Relaxed structures: P63/mmc V2GaC(0001) on P63/mmc Ru(10-11)

9 cells of V2GaC(0001) on 5 of Ru(10-11), with [1-100] along [2-1-1-3]; the film is strained by +3.9% and −4.4% in the plane and +0.2% along its normal. The learned potential PET-MAD placed the film on the substrate, for up to three pairs of terminations. DFT then relaxed up to 6 Å on each side of the interface, with the rest of the substrate held and the rest of the film rigid, and the same atoms of each slab alone.

The interface (18 C, 18 Ga, 60 Ru and 36 V atoms), relaxed in r2SCAN+rVV10:
132
Lattice="1.3496 4.8653 0 -12.1462 4.8653 0 0 0 38.4" pbc="T T F"
Ru -10.798 4.692 7.635
Ru -8.099 4.692 7.635
Ru -5.4 4.692 7.635
Ru -2.7 4.692 7.635
Ru -0.001 4.692 7.635
Ru -4.049 2.472 7.919
Ru -1.35 2.472 7.919
Ru -10.797 7.337 7.919
Ru -8.098 7.337 7.919
Ru -5.398 7.337 7.919
Ru -0.002 0.918 9.591
Ru -9.449 5.783 9.591
Ru -6.75 5.783 9.591
Ru -4.051 5.783 9.591
Ru -1.352 5.783 9.591
Ru -8.098 3.544 9.896
Ru -5.399 3.544 9.896
Ru -2.7 3.544 9.896
Ru 0 3.544 9.896
Ru -9.448 8.409 9.896
Ru -4.049 2.057 11.645
Ru -1.35 2.057 11.645
Ru -10.797 6.922 11.645
Ru -8.098 6.922 11.645
Ru -5.399 6.922 11.645
Ru -9.448 4.677 11.982
Ru -6.748 4.677 11.982
Ru -4.049 4.677 11.982
Ru -1.35 4.677 11.982
Ru -10.797 9.542 11.982
Ru -5.395 3.178 13.688
Ru -2.697 3.189 13.689
Ru 0.004 3.19 13.683
Ru -6.744 8.042 13.679
Ru -9.445 8.051 13.678
Ru -1.339 0.951 14.015
Ru -10.787 5.803 14.015
Ru -8.09 5.791 14.014
Ru -5.39 5.793 14.013
Ru -2.689 5.811 14.017
Ru -9.452 4.3 15.738
Ru -6.739 4.309 15.727
Ru -4.025 4.332 15.714
Ru -1.331 4.334 15.715
Ru -10.796 9.184 15.732
Ru -2.682 2.069 16.097
Ru 0.009 2.06 16.076
Ru -9.46 6.902 16.062
Ru -6.765 6.898 16.062
Ru -4.041 6.916 16.102
Ru -1.308 0.589 17.817
Ru -10.781 5.413 17.795
Ru -8.122 5.377 17.811
Ru -5.433 5.422 17.82
Ru -2.661 5.457 17.821
Ru -6.795 3.171 18.061
Ru -1.332 3.219 18.067
Ru -4.076 3.253 18.063
Ru -10.774 8.005 18.05
Ru -8.095 7.969 18.064
V -0.062 2.174 20.016
V -3.665 5.461 20.038
V -6.494 6.089 20
V -9.361 6.575 20.001
V -2.875 2.712 20.068
V -5.689 3.368 20.115
V -8.561 3.92 20.103
V -0.832 4.856 20.066
V -10.094 9.242 20.055
C -1.686 1.621 21.195
C -4.534 2.2 21.214
C 0.402 3.803 21.181
C -2.468 4.349 21.185
C -5.292 4.97 21.209
C -8.122 5.523 21.197
C -10.978 5.998 21.178
C -6.019 7.663 21.207
C -8.874 8.18 21.191
V -0.472 0.561 22.293
V -1.226 3.255 22.299
V -4.071 3.832 22.309
V -6.911 4.418 22.308
V -9.766 4.934 22.296
V -1.98 5.961 22.304
V -4.824 6.56 22.313
V -7.666 7.107 22.299
V -10.515 7.608 22.286
Ga 0.027 2.188 24.389
Ga -2.831 2.726 24.393
Ga -5.678 3.292 24.401
Ga -8.522 3.838 24.396
Ga -0.722 4.885 24.393
Ga -3.575 5.441 24.396
Ga -6.425 6.002 24.4
Ga -9.271 6.533 24.393
Ga -10.019 9.221 24.391
V -0.476 0.59 26.481
V -1.226 3.293 26.481
V -4.075 3.833 26.481
V -6.925 4.374 26.481
V -9.774 4.915 26.481
V -1.976 5.996 26.481
V -4.825 6.536 26.481
V -7.674 7.077 26.481
V -10.523 7.618 26.481
C -1.689 1.679 27.587
C -4.538 2.22 27.587
C 0.41 3.842 27.587
C -2.439 4.382 27.587
C -5.288 4.923 27.587
C -8.137 5.463 27.587
C -10.986 6.004 27.587
C -6.038 7.626 27.587
C -8.887 8.166 27.587
V -0.051 2.228 28.688
V -2.9 2.769 28.688
V -5.75 3.309 28.688
V -8.599 3.85 28.688
V -0.801 4.931 28.688
V -3.65 5.472 28.688
V -6.499 6.012 28.688
V -9.348 6.553 28.688
V -10.098 9.256 28.688
Ga -0.496 0.605 30.779
Ga -1.246 3.308 30.779
Ga -4.095 3.849 30.779
Ga -6.944 4.389 30.779
Ga -9.793 4.93 30.779
Ga -1.996 6.011 30.779
Ga -4.845 6.551 30.779
Ga -7.694 7.092 30.779
Ga -10.543 7.633 30.779

The strained slab of P63/mmc V2GaC(0001) alone (18 C, 18 Ga and 36 V atoms), relaxed in r2SCAN+rVV10:
72
Lattice="1.3496 4.8653 0 -12.1462 4.8653 0 0 0 24" pbc="T T F"
V -0.039 2.237 6.677
V -2.889 2.777 6.677
V -5.738 3.318 6.677
V -8.587 3.858 6.677
V -0.789 4.94 6.677
V -3.638 5.48 6.677
V -6.487 6.021 6.677
V -9.336 6.561 6.677
V -10.086 9.264 6.677
C -1.66 1.681 7.71
C -4.509 2.221 7.71
C 0.44 3.843 7.71
C -2.409 4.384 7.71
C -5.259 4.924 7.71
C -8.108 5.465 7.71
C -10.957 6.005 7.71
C -6.008 7.627 7.71
C -8.857 8.168 7.71
V -0.44 0.587 8.846
V -1.19 3.29 8.846
V -4.039 3.83 8.846
V -6.888 4.371 8.846
V -9.737 4.911 8.846
V -1.94 5.992 8.846
V -4.789 6.533 8.846
V -7.638 7.074 8.846
V -10.487 7.614 8.846
Ga 0.048 2.196 10.949
Ga -2.801 2.737 10.949
Ga -5.65 3.277 10.949
Ga -8.499 3.818 10.949
Ga -0.702 4.899 10.949
Ga -3.551 5.44 10.949
Ga -6.4 5.98 10.949
Ga -9.249 6.521 10.949
Ga -9.999 9.224 10.949
V -0.45 0.588 13.029
V -1.2 3.291 13.029
V -4.049 3.832 13.029
V -6.898 4.372 13.029
V -9.747 4.913 13.029
V -1.95 5.994 13.029
V -4.799 6.534 13.029
V -7.648 7.075 13.029
V -10.497 7.616 13.029
C -1.663 1.677 14.135
C -4.512 2.218 14.135
C 0.437 3.84 14.135
C -2.413 4.38 14.135
C -5.262 4.921 14.135
C -8.111 5.462 14.135
C -10.96 6.002 14.135
C -6.011 7.624 14.135
C -8.861 8.164 14.135
V -0.025 2.226 15.236
V -2.874 2.767 15.236
V -5.723 3.307 15.236
V -8.572 3.848 15.236
V -0.775 4.929 15.236
V -3.624 5.47 15.236
V -6.473 6.01 15.236
V -9.322 6.551 15.236
V -10.072 9.254 15.236
Ga -0.47 0.603 17.327
Ga -1.22 3.306 17.327
Ga -4.069 3.847 17.327
Ga -6.918 4.387 17.327
Ga -9.767 4.928 17.327
Ga -1.969 6.009 17.327
Ga -4.819 6.55 17.327
Ga -7.668 7.09 17.327
Ga -10.517 7.631 17.327
